Relaxed point defects in NbTe2I2 (C2/m)

Each is one defect in a periodic cell, named by the atoms that it adds and removes. Nearby atoms may have rearranged, and its site needn't be the most stable one. Unless it was free, the lattice is the bulk crystal's, which may come from another functional.

Nb in place of one I atom (I19Nb11Te20, charge -1, atomic moments summing to 1 μB), loosely relaxed in r2SCAN+rVV10:
50
Lattice="-7.8853 6.336 -7.1525 -7.8853 -6.336 -7.1525 -10.3335 0 7.18" pbc="T T T"
Te -15.805 -0.068 -11.972
Te -11.526 0.034 -9.513
Te -18.622 0.06 -9.53
I -12.85 -3.638 -8.719
I -12.839 3.659 -8.604
Te -20.907 0.071 -8.153
Te -13.694 -0.001 -7.939
Nb -18.742 -1.486 -7.125
Nb -11.444 -1.484 -7.117
Nb -11.464 1.522 -7.088
Nb -18.732 1.592 -7.116
Te -9.044 0.155 -6.275
Te -23.901 -0.012 -6.225
Te -16.569 0.032 -6.104
I -9.677 -3.409 -5.536
I -6.281 2.519 -5.526
I -17.457 -3.6 -5.38
I -13.662 -2.698 -5.378
I -10.057 3.574 -5.435
I -17.497 3.694 -5.378
I -13.759 2.675 -5.344
Te -5.801 -1.875 -4.963
Te -11.437 -0.053 -4.707
Te -18.871 0.052 -4.743
Te -14.349 -0.006 -2.546
Te -7.262 0.023 -2.236
I -19.661 -2.777 -1.862
I -19.591 2.68 -1.697
I -15.863 3.733 -1.709
I -12.154 -2.538 -1.55
I -12.127 2.633 -1.628
I -16.032 -3.566 -1.508
I -8.538 -3.606 -1.546
I -8.538 3.686 -1.523
Te -16.789 0.19 -1.198
Te -2.308 -0.129 -0.864
Te -9.418 0.046 -0.651
Nb -14.46 1.59 -0.173
Nb -18.254 -4.96 -0.118
Nb -14.482 -1.386 -0.061
Nb -18.196 4.694 -0.02
Nb -17.756 -2.009 0.2
Nb -7.21 -1.508 0.187
Nb -7.184 1.554 0.175
Te -4.945 0.014 1.083
Te -12.975 0.163 1.519
I -13.211 3.803 1.543
I -13.2 -3.635 1.609
Te -7.292 0.051 2.573
Te -10.345 -0.141 4.717

Nb in place of one I atom (I19Nb11Te20, charge -3, atomic moments summing to 2.2 μB), loosely relaxed in r2SCAN+rVV10:
50
Lattice="-7.8853 6.336 -7.1525 -7.8853 -6.336 -7.1525 -10.3335 0 7.18" pbc="T T T"
Te -15.862 -0.064 -11.992
Te -18.572 0.042 -9.493
Te -11.511 0.019 -9.514
I -12.874 -3.622 -8.699
I -12.874 3.651 -8.597
Te -20.888 0.054 -8.135
Te -13.811 0 -7.894
Nb -18.711 -1.476 -7.072
Nb -11.503 -1.455 -7.111
Nb -11.524 1.504 -7.1
Nb -18.714 1.56 -7.066
Te -23.953 -0.011 -6.263
Te -9.071 0.138 -6.344
Te -16.498 0.032 -6.066
I -9.702 -3.387 -5.54
I -6.267 2.495 -5.491
I -10.061 3.543 -5.464
I -17.456 -3.574 -5.32
I -13.639 -2.723 -5.321
I -13.764 2.708 -5.298
I -17.518 3.654 -5.342
Te -5.795 -1.757 -4.97
Te -18.912 0.05 -4.694
Te -11.467 -0.026 -4.685
Te -14.338 -0.003 -2.555
Te -7.268 0.027 -2.169
I -19.661 -2.782 -1.877
I -19.619 2.712 -1.727
I -15.856 3.714 -1.694
I -12.115 2.645 -1.612
I -8.547 -3.58 -1.475
I -16.016 -3.546 -1.497
I -12.126 -2.551 -1.53
I -8.532 3.65 -1.473
Te -16.799 0.175 -1.177
Te -2.421 -0.098 -0.859
Te -9.411 0.049 -0.56
Nb -18.316 -4.966 -0.162
Nb -14.458 1.579 -0.167
Nb -14.476 -1.375 -0.068
Nb -18.269 4.738 -0.07
Nb -17.777 -2.036 0.211
Nb -7.181 -1.481 0.267
Nb -7.15 1.528 0.261
Te -4.846 0.008 1.107
Te -12.894 0.159 1.464
I -13.229 3.803 1.544
I -13.254 -3.649 1.611
Te -7.329 0.045 2.66
Te -10.274 -0.111 4.67

Nb in place of one I atom (I19Nb11Te20, charge -5, atomic moments summing to 0.8 μB), loosely relaxed in r2SCAN+rVV10:
50
Lattice="-7.8853 6.336 -7.1525 -7.8853 -6.336 -7.1525 -10.3335 0 7.18" pbc="T T T"
Te -15.867 -0.042 -11.986
Te -18.551 0.04 -9.481
Te -11.421 0.011 -9.511
I -12.848 -3.615 -8.697
I -12.889 3.648 -8.637
Te -20.862 0.04 -8.105
Te -13.911 0.026 -7.917
Nb -11.556 -1.403 -7.092
Nb -11.553 1.485 -7.115
Nb -18.676 -1.46 -7.041
Nb -18.699 1.541 -7.033
Te -9.077 0.078 -6.399
Te -23.957 -0.017 -6.272
Te -16.399 0.049 -6.091
I -9.684 -3.358 -5.538
I -6.262 2.451 -5.491
I -10.054 3.522 -5.464
I -17.428 -3.543 -5.293
I -13.646 -2.742 -5.312
I -13.798 2.72 -5.306
I -17.512 3.639 -5.321
Te -5.771 -1.627 -4.892
Te -18.944 0.043 -4.678
Te -11.552 0.023 -4.661
Te -14.359 -0.014 -2.578
Te -7.296 0.023 -2.158
I -19.586 -2.807 -1.865
I -19.62 2.769 -1.749
I -15.855 3.712 -1.681
I -12.101 2.661 -1.619
I -15.951 -3.567 -1.544
I -8.553 -3.55 -1.479
I -12.131 -2.573 -1.522
I -8.537 3.627 -1.483
Te -16.854 0.205 -1.205
Te -2.435 -0.071 -0.838
Te -9.443 0.039 -0.53
Nb -18.299 -4.938 -0.171
Nb -14.458 1.537 -0.185
Nb -14.591 -1.438 -0.056
Nb -18.292 4.755 -0.072
Nb -17.63 -2.051 0.184
Nb -7.175 -1.473 0.27
Nb -7.159 1.524 0.264
Te -4.833 0.027 1.107
Te -12.863 0.104 1.395
I -13.312 -3.676 1.621
I -13.225 3.756 1.55
Te -7.348 0.037 2.664
Te -10.286 -0.116 4.664

Te in place of one Nb atom (I20Nb9Te21, charge +1), loosely relaxed in r2SCAN+rVV10:
50
Lattice="-7.8853 6.336 -7.1525 -7.8853 -6.336 -7.1525 -10.3335 0 7.18" pbc="T T T"
Te -15.577 -0.342 -11.921
Te -18.7 0.014 -9.567
Te -11.651 -0.014 -9.555
I -12.907 -3.625 -8.777
I -12.745 3.757 -8.773
Te -20.942 0.032 -8.145
Te -13.834 0.093 -8.049
Nb -18.796 -1.53 -7.167
Nb -18.771 1.571 -7.168
Nb -11.695 -1.489 -7.088
Nb -11.587 1.543 -7.135
Te -24.092 0.146 -6.741
Te -8.187 -4.41 -6.584
Te -16.62 0.013 -6.201
Te -9.455 -0.061 -6.099
I -6.509 2.619 -5.566
I -17.535 -3.653 -5.471
I -13.99 -2.612 -5.473
I -13.811 2.737 -5.5
I -10.145 3.631 -5.54
I -17.398 3.668 -5.535
I -10.643 -3.53 -5.208
I -6.316 -2.474 -5.225
Te -18.847 0.014 -4.762
Te -11.698 0.097 -4.696
Te -14.511 -0.016 -2.375
Te -7.224 0.053 -2.39
I -15.727 -3.59 -1.734
I -8.549 -3.637 -1.671
I -12.272 2.699 -1.68
I -15.916 3.507 -1.723
I -8.64 3.679 -1.653
I -12.13 -2.597 -1.634
I -19.575 2.428 -1.579
I -19.685 -2.502 -1.544
Te -9.455 0.017 -0.95
Te -1.984 0.049 -0.888
Te -16.68 -0.09 -0.842
Nb -18.198 4.488 -0.117
Nb -14.435 -1.56 0.024
Nb -7.259 -1.498 0.01
Nb -14.496 1.533 -0.001
Nb -7.319 1.587 0.019
Te -12.271 0.04 0.879
Te -5.119 0.06 0.951
I -13.31 3.777 1.613
I -13.178 -3.692 1.661
Te -14.411 0.043 2.448
Te -7.326 0.061 2.434
Te -10.48 -0.572 4.451

Te in place of one Nb atom (I20Nb9Te21, charge -1), relaxed in r2SCAN+rVV10:
50
Lattice="-7.8853 6.336 -7.1525 -7.8853 -6.336 -7.1525 -10.3335 0 7.18" pbc="T T T"
Te -15.5 -0.514 -11.62
Te -18.723 0.045 -9.528
Te -11.628 -0.034 -9.496
I -12.91 -3.62 -8.773
I -12.895 3.665 -8.798
Te -20.965 0.075 -8.095
Te -13.815 0.06 -7.983
Nb -18.823 -1.498 -7.123
Nb -11.635 -1.508 -7.067
Nb -18.783 1.6 -7.127
Nb -11.58 1.565 -7.124
Te -8.287 -5.23 -7.015
Te -16.633 0.035 -6.163
Te -9.428 -0.024 -6.163
Te -23.894 0.09 -6.224
I -6.508 2.589 -5.594
I -10.18 3.725 -5.557
I -13.978 -2.591 -5.461
I -6.483 -2.428 -5.492
I -13.806 2.787 -5.452
I -17.451 3.717 -5.465
I -17.509 -3.62 -5.436
I -10.479 -3.551 -5.264
Te -18.868 0.043 -4.727
Te -11.628 0.105 -4.685
Te -14.436 0.033 -2.441
Te -7.257 0.054 -2.374
I -15.65 -3.613 -1.753
I -12.28 2.763 -1.657
I -15.922 3.627 -1.674
I -8.585 -3.616 -1.633
I -12.087 -2.592 -1.628
I -19.682 -2.477 -1.596
I -19.51 2.488 -1.616
I -8.662 3.701 -1.586
Te -2.363 -0.44 -1.471
Te -16.656 -0.084 -0.986
Te -9.477 0.047 -0.898
Nb -14.447 -1.545 -0.048
Nb -7.288 -1.49 0.03
Nb -14.526 1.541 -0.035
Nb -7.303 1.597 0.034
Nb -18.202 4.686 -0.032
Te -12.289 0.074 0.916
Te -5.077 0.078 0.897
I -13.285 3.739 1.641
I -13.199 -3.63 1.659
Te -14.547 -0.045 2.339
Te -7.265 0.058 2.424
Te -10.215 0.025 4.681

Te in place of one Nb atom (I20Nb9Te21, charge -3), relaxed in r2SCAN+rVV10:
50
Lattice="-7.8853 6.336 -7.1525 -7.8853 -6.336 -7.1525 -10.3335 0 7.18" pbc="T T T"
Te -15.924 -0.228 -11.59
Te -18.775 0.013 -9.621
Te -11.545 -0.043 -9.482
I -12.862 -3.665 -8.781
I -12.874 3.675 -8.779
Te -21.183 0.005 -8.062
Te -13.803 0.036 -8.057
Nb -18.89 -1.488 -7.236
Nb -18.895 1.533 -7.241
Nb -11.627 -1.536 -7.074
Nb -11.583 1.531 -7.105
Nb -7.801 4.759 -7.063
Te -7.463 -5.17 -6.741
Te -16.698 0.033 -6.285
Te -9.452 -0.052 -6.124
Te -23.432 -0.281 -5.97
I -17.501 3.683 -5.592
I -17.517 -3.622 -5.544
I -14.017 -2.61 -5.503
I -6.522 2.543 -5.516
I -13.875 2.733 -5.49
I -10.236 3.609 -5.471
I -6.419 -2.261 -5.392
I -10.465 -3.554 -5.316
Te -18.925 0.027 -4.812
Te -11.685 0.044 -4.686
Te -14.514 0.048 -2.475
Te -7.199 0.035 -2.404
I -15.762 -3.554 -1.755
I -12.298 2.753 -1.75
I -8.607 -3.625 -1.699
I -12.2 -2.65 -1.729
I -8.625 3.672 -1.671
I -19.6 -2.466 -1.552
I -15.951 3.607 -1.639
I -19.598 2.601 -1.519
Te -9.48 0.025 -1.023
Te -16.684 -0.023 -0.942
Te -2.175 0.027 -0.906
Nb -14.466 -1.515 -0.071
Nb -7.31 -1.516 -0.02
Nb -14.496 1.535 -0.042
Nb -7.326 1.568 -0.009
Te -12.227 0.034 0.761
Te -5.14 0.035 0.951
I -13.2 -3.584 1.626
I -13.194 3.576 1.681
Te -14.377 -0.035 2.344
Te -7.395 0.035 2.394
Te -10.475 -0.444 4.585

Te in place of one Nb atom (I20Nb9Te21, charge -5), relaxed in r2SCAN+rVV10:
50
Lattice="-7.8853 6.336 -7.1525 -7.8853 -6.336 -7.1525 -10.3335 0 7.18" pbc="T T T"
Te -15.938 -0.168 -11.648
Te -18.767 0.038 -9.604
Te -11.499 -0.017 -9.49
I -12.853 -3.635 -8.789
I -12.858 3.656 -8.789
Te -13.808 0.05 -8.078
Te -21.176 0.035 -8.037
Nb -18.872 -1.467 -7.223
Nb -18.872 1.543 -7.213
Nb -11.613 -1.515 -7.09
Nb -11.562 1.527 -7.12
Te -16.643 0.04 -6.293
Te -9.387 -0.043 -6.13
Te -23.448 -0.232 -5.984
I -17.518 -3.596 -5.557
I -17.49 3.655 -5.573
I -14.023 -2.611 -5.527
I -6.552 2.62 -5.498
I -13.878 2.751 -5.507
I -10.247 3.641 -5.506
I -6.423 -2.414 -5.395
I -10.479 -3.56 -5.333
Te -18.903 0.038 -4.8
Te -11.692 0.054 -4.706
Te -14.439 0.047 -2.382
Te -7.158 0.029 -2.437
I -15.729 -3.52 -1.758
I -8.618 -3.612 -1.71
I -12.211 -2.644 -1.671
I -12.274 2.772 -1.712
I -8.634 3.68 -1.708
I -19.605 -2.478 -1.583
I -19.572 2.623 -1.551
I -15.926 3.602 -1.619
Te -9.617 0.039 -0.996
Te -2.189 -0.013 -0.986
Te -16.707 0.013 -0.908
Nb -7.362 -1.481 -0.063
Nb -7.362 1.559 -0.067
Nb -14.475 -1.468 0.031
Nb -14.468 1.53 0.028
Nb -18.14 4.76 0.092
Te -17.829 -5.175 0.319
Te -12.165 0.034 0.886
Te -5.173 0.04 0.915
I -13.191 -3.575 1.68
I -13.179 3.609 1.709
Te -14.541 0.066 2.42
Te -7.435 0.054 2.355
Te -10.429 -0.419 4.55

Te in place of one Nb atom (I20Nb9Te21, charge -7), relaxed in r2SCAN+rVV10:
50
Lattice="-7.8853 6.336 -7.1525 -7.8853 -6.336 -7.1525 -10.3335 0 7.18" pbc="T T T"
Te -15.942 -0.166 -11.7
Te -18.699 0.003 -9.565
Te -11.527 -0.007 -9.532
I -12.886 -3.586 -8.799
I -12.878 3.589 -8.82
Te -21.17 0.012 -8.007
Te -13.837 0.03 -8.035
Nb -18.852 -1.479 -7.172
Nb -18.849 1.509 -7.173
Nb -11.585 -1.494 -7.114
Nb -11.548 1.509 -7.143
Te -16.608 0.02 -6.218
Te -9.312 -0.025 -6.208
Te -23.622 -0.134 -6.105
I -17.526 -3.612 -5.481
I -13.958 -2.641 -5.477
I -6.477 -2.515 -5.469
I -6.534 2.658 -5.495
I -13.824 2.755 -5.468
I -17.483 3.613 -5.506
I -10.207 3.588 -5.511
I -10.428 -3.495 -5.323
Te -18.96 0.021 -4.762
Te -11.668 0.052 -4.73
Te -14.428 0.036 -2.388
Te -7.147 0.012 -2.374
I -15.679 -3.483 -1.819
I -19.643 -2.5 -1.653
I -12.253 2.742 -1.664
I -8.589 -3.623 -1.635
I -12.171 -2.648 -1.644
I -19.564 2.645 -1.649
I -15.894 3.579 -1.629
I -8.613 3.628 -1.606
Te -2.443 -0.152 -1.051
Te -16.786 -0.024 -0.912
Te -9.513 0.02 -0.88
Te -18.195 -5.236 0.02
Nb -14.527 -1.49 0.006
Nb -7.261 -1.482 0.036
Nb -14.533 1.506 0.02
Nb -7.263 1.512 0.041
Nb -18.214 4.736 0.011
Te -12.252 0.018 0.923
Te -4.957 0.018 0.864
I -13.221 -3.585 1.677
I -13.22 3.589 1.694
Te -14.592 0.021 2.423
Te -7.406 0.013 2.442
Te -10.189 -0.207 4.522

Te in place of one I atom (I19Nb10Te21, charge +1), loosely relaxed in r2SCAN+rVV10:
50
Lattice="-7.8853 6.336 -7.1525 -7.8853 -6.336 -7.1525 -10.3335 0 7.18" pbc="T T T"
Te -15.799 0.054 -11.947
Te -11.479 0.014 -9.554
Te -18.758 -0.031 -9.527
I -12.855 -3.687 -8.794
I -12.846 3.672 -8.825
Te -20.973 -0.035 -8.069
Te -13.702 -0.001 -8.101
Nb -11.523 -1.537 -7.151
Nb -11.533 1.558 -7.159
Nb -18.791 -1.582 -7.125
Nb -18.798 1.53 -7.138
Te -23.924 0.022 -6.256
Te -16.619 -0.009 -6.211
Te -9.341 0.01 -6.151
Te -6.552 -2.568 -5.685
I -17.474 -3.685 -5.477
I -10.185 -3.626 -5.48
I -13.819 -2.673 -5.504
I -13.82 2.668 -5.51
I -6.538 2.669 -5.469
I -17.471 3.659 -5.492
I -10.185 3.677 -5.492
Te -11.605 0.016 -4.76
Te -18.825 -0.022 -4.734
Te -7.272 -0.009 -2.398
Te -14.572 0.006 -2.345
I -15.862 -3.669 -1.65
I -19.591 -2.651 -1.671
I -8.61 -3.684 -1.625
I -12.231 -2.685 -1.632
I -19.498 2.627 -1.569
I -12.293 2.633 -1.623
I -15.913 3.646 -1.6
I -8.635 3.648 -1.638
Te -9.466 -0.02 -0.904
Te -16.762 -0.072 -0.786
Te -2.121 0.044 -0.822
Nb -18.178 -4.596 0.028
Nb -14.488 -1.615 0.014
Nb -7.272 -1.552 0.007
Nb -7.287 1.541 0.005
Nb -18.189 4.74 0.045
Nb -14.596 1.534 0.066
Te -5.098 0.007 0.929
Te -12.379 0.015 0.97
I -13.222 -3.689 1.691
I -13.256 3.673 1.673
Te -14.61 -0.085 2.422
Te -7.303 -0.008 2.409
Te -10.261 0.029 4.844

Te in place of one I atom (I19Nb10Te21, charge -1), relaxed in r2SCAN+rVV10:
50
Lattice="-7.8853 6.336 -7.1525 -7.8853 -6.336 -7.1525 -10.3335 0 7.18" pbc="T T T"
Te -15.764 0.055 -11.892
Te -18.771 -0.021 -9.545
Te -11.45 0.007 -9.492
I -12.858 -3.672 -8.778
I -12.848 3.68 -8.808
Te -20.982 -0.02 -8.073
Te -13.69 0.009 -8.062
Nb -18.805 -1.557 -7.14
Nb -11.514 -1.532 -7.092
Nb -18.808 1.535 -7.15
Nb -11.516 1.554 -7.106
Nb -7.847 4.805 -7.119
Te -16.621 -0.004 -6.225
Te -23.894 0.073 -6.191
Te -9.344 -0.013 -6.059
Te -6.589 -2.492 -5.696
I -17.47 -3.67 -5.485
I -10.191 -3.662 -5.47
I -13.844 -2.673 -5.488
I -13.839 2.706 -5.498
I -6.515 2.681 -5.476
I -17.476 3.67 -5.508
I -10.165 3.678 -5.455
Te -18.82 -0.004 -4.738
Te -11.664 0.044 -4.705
Te -7.255 0 -2.403
Te -14.565 0.079 -2.438
I -15.863 -3.724 -1.686
I -12.223 -2.702 -1.677
I -8.59 -3.682 -1.639
I -19.603 -2.685 -1.62
I -19.517 2.623 -1.55
I -12.257 2.686 -1.636
I -15.936 3.636 -1.602
I -8.604 3.675 -1.636
Te -9.467 -0.011 -0.921
Te -2.159 0.001 -0.878
Te -16.76 -0.252 -0.761
Nb -14.479 -1.589 -0.054
Nb -18.198 -4.725 0.025
Nb -7.269 -1.541 -0.002
Nb -14.607 1.483 0.022
Nb -7.29 1.548 0.006
Te -12.364 0.037 0.916
Te -5.1 0.016 0.929
I -13.227 -3.687 1.651
I -13.234 3.667 1.664
Te -14.587 -0.13 2.385
Te -7.311 -0.004 2.404
Te -10.298 0.005 4.806

I in place of one Nb atom (I21Nb9Te20, charge -2), loosely relaxed in r2SCAN+rVV10:
50
Lattice="-7.8853 6.336 -7.1525 -7.8853 -6.336 -7.1525 -10.3335 0 7.18" pbc="T T T"
Te -15.888 -0.418 -11.471
Te -18.808 0.076 -9.657
Te -11.486 -0.071 -9.458
I -12.857 -3.676 -8.772
I -12.867 3.666 -8.773
Te -13.769 0.023 -8.07
Te -21.149 0.065 -8.113
Nb -18.886 -1.444 -7.289
Nb -18.884 1.581 -7.252
Nb -11.616 -1.56 -7.053
Nb -11.575 1.52 -7.094
Nb -7.81 4.74 -7.044
I -7.391 -5.149 -6.548
Te -16.695 0.064 -6.321
Te -9.458 -0.074 -6.078
Te -23.339 -0.441 -5.918
I -17.572 -3.571 -5.592
I -6.57 2.484 -5.557
I -17.508 3.71 -5.607
I -14.019 -2.622 -5.516
I -13.885 2.735 -5.506
I -10.27 3.614 -5.469
I -6.397 -2.178 -5.362
I -10.483 -3.58 -5.269
Te -18.916 0.042 -4.839
Te -11.711 0.04 -4.678
Te -14.537 0.051 -2.503
Te -7.174 0.04 -2.412
I -12.312 2.78 -1.782
I -15.751 -3.576 -1.695
I -8.599 -3.624 -1.715
I -12.207 -2.626 -1.735
I -15.992 3.596 -1.656
I -8.649 3.709 -1.748
I -19.592 -2.546 -1.514
I -19.567 2.569 -1.487
Te -9.47 0.053 -1.062
Te -16.691 -0.049 -0.953
Te -2.2 -0.112 -0.888
Nb -14.451 -1.494 -0.076
Nb -14.521 1.545 -0.077
Nb -7.317 -1.508 -0.034
Nb -7.317 1.58 -0.035
Te -12.221 0.089 0.716
Te -5.162 0.047 0.968
I -13.205 -3.577 1.616
I -13.307 3.66 1.628
Te -14.337 0 2.335
Te -7.432 0.056 2.369
Te -10.45 -0.383 4.652

I in place of one Te atom (I21Nb10Te19, charge -1), relaxed in r2SCAN+rVV10:
50
Lattice="-7.8853 6.336 -7.1525 -7.8853 -6.336 -7.1525 -10.3335 0 7.18" pbc="T T T"
Te -16.009 0.002 -11.83
Te -18.729 0.001 -9.643
Te -11.448 -0.009 -9.557
I -12.849 -3.698 -8.787
I -12.842 3.693 -8.785
Te -21.059 0.003 -8.184
Te -13.693 -0.006 -8.124
Nb -18.853 -1.528 -7.226
Nb -11.521 -1.549 -7.15
Nb -18.851 1.531 -7.225
Nb -11.521 1.541 -7.15
Nb -7.841 -4.83 -7.042
Nb -7.84 4.831 -7.034
I -23.649 0.008 -6.271
Te -16.665 -0.006 -6.293
Te -9.345 -0.005 -6.202
I -17.493 -3.658 -5.526
I -10.219 -3.634 -5.49
I -13.857 -2.645 -5.502
I -13.857 2.641 -5.51
I -10.232 3.635 -5.489
I -17.485 3.658 -5.523
I -6.508 -2.69 -5.446
I -6.515 2.687 -5.436
Te -18.881 0.006 -4.817
Te -11.573 -0.003 -4.755
Te -14.596 0 -2.367
Te -7.255 -0.002 -2.388
I -8.609 -3.651 -1.667
I -12.283 -2.641 -1.672
I -12.29 2.643 -1.673
I -8.61 3.648 -1.661
I -15.936 -3.615 -1.618
I -19.538 -2.701 -1.571
I -19.549 2.704 -1.576
I -15.939 3.614 -1.615
Te -9.474 -0.001 -0.925
Te -2.122 0.001 -0.879
Te -16.779 -0.001 -0.85
Nb -14.572 -1.544 0.031
Nb -7.296 -1.55 0.005
Nb -14.579 1.546 0.032
Nb -7.299 1.547 0.008
Te -12.378 0.005 0.933
Te -5.12 -0.003 0.956
I -13.208 -3.654 1.644
I -13.211 3.648 1.648
Te -14.569 0.004 2.434
Te -7.346 0 2.408
Te -10.216 -0.008 4.866

I in place of one Te atom (I21Nb10Te19, charge -3), relaxed in r2SCAN+rVV10:
50
Lattice="-7.8853 6.336 -7.1525 -7.8853 -6.336 -7.1525 -10.3335 0 7.18" pbc="T T T"
Te -16.009 0.004 -11.805
Te -18.736 -0.006 -9.668
Te -11.367 -0.01 -9.52
I -12.826 -3.68 -8.772
I -12.82 3.68 -8.774
Te -21.054 -0.004 -8.188
Te -13.671 0.012 -8.139
Nb -18.84 -1.525 -7.241
Nb -18.846 1.521 -7.238
Nb -11.501 -1.526 -7.115
Nb -11.479 1.523 -7.122
Nb -7.856 -4.836 -7.027
Nb -7.851 4.836 -7.027
I -23.657 0.004 -6.281
Te -16.63 -0.003 -6.333
Te -9.253 -0.012 -6.165
I -17.493 -3.641 -5.544
I -10.244 -3.632 -5.458
I -13.877 -2.663 -5.52
I -13.872 2.653 -5.522
I -17.499 3.625 -5.536
I -10.221 3.627 -5.466
I -6.517 -2.735 -5.435
I -6.507 2.722 -5.438
Te -18.857 0.007 -4.83
Te -11.617 0.011 -4.737
Te -14.518 -0.011 -2.35
Te -7.207 -0.019 -2.408
I -8.613 -3.643 -1.687
I -12.29 -2.669 -1.673
I -12.277 2.679 -1.689
I -8.597 3.65 -1.696
I -15.944 -3.619 -1.6
I -19.535 2.73 -1.561
I -15.912 3.625 -1.622
I -19.538 -2.713 -1.544
Te -9.568 -0.002 -0.964
Te -16.837 0.007 -0.856
Te -2.162 0.001 -0.835
Nb -14.582 -1.516 0.042
Nb -7.335 -1.528 -0.021
Nb -14.566 1.518 0.023
Nb -7.326 1.526 -0.031
Te -12.317 -0.004 0.948
Te -5.142 -0.007 0.969
I -13.199 3.649 1.641
I -13.218 -3.654 1.653
Te -14.654 0.015 2.419
Te -7.426 0.007 2.374
Te -10.244 -0.01 4.877

I in place of one Te atom (I21Nb10Te19, charge -4, atomic moments summing to 0.6 μB), loosely relaxed in r2SCAN+rVV10:
50
Lattice="-7.8853 6.336 -7.1525 -7.8853 -6.336 -7.1525 -10.3335 0 7.18" pbc="T T T"
Te -16.031 -0.005 -11.811
Te -18.716 -0.002 -9.664
Te -11.375 -0.009 -9.531
I -12.84 -3.657 -8.787
I -12.839 3.653 -8.791
Te -21.03 0 -8.168
Te -13.729 0.007 -8.12
Nb -18.807 -1.512 -7.225
Nb -18.808 1.513 -7.222
Nb -11.518 -1.518 -7.132
Nb -11.506 1.515 -7.134
Nb -7.893 4.844 -7.055
Nb -7.893 -4.852 -7.05
I -23.68 -0.007 -6.296
Te -16.567 0.001 -6.318
Te -9.271 -0.007 -6.183
I -17.496 -3.633 -5.53
I -10.233 -3.608 -5.46
I -13.858 -2.685 -5.497
I -13.855 2.674 -5.501
I -6.517 2.729 -5.455
I -17.482 3.627 -5.528
I -10.22 3.602 -5.464
I -6.53 -2.729 -5.45
Te -18.876 0.005 -4.819
Te -11.629 0.008 -4.745
Te -14.52 -0.016 -2.358
Te -7.183 -0.012 -2.393
I -8.603 -3.629 -1.68
I -12.28 -2.674 -1.667
I -12.273 2.685 -1.68
I -8.597 3.633 -1.685
I -15.946 -3.605 -1.616
I -19.543 -2.719 -1.561
I -19.552 2.72 -1.573
I -15.919 3.62 -1.634
Te -16.842 -0.001 -0.86
Te -9.534 -0.001 -0.942
Te -2.246 -0.002 -0.833
Nb -14.587 -1.519 0.037
Nb -7.296 -1.516 0.003
Nb -14.573 1.517 0.017
Nb -7.295 1.517 -0.001
Te -12.325 -0.005 0.935
Te -5.062 0 0.961
I -13.212 3.65 1.64
I -13.216 -3.655 1.655
Te -14.65 0.017 2.418
Te -7.428 0.009 2.398
Te -10.229 -0.004 4.858
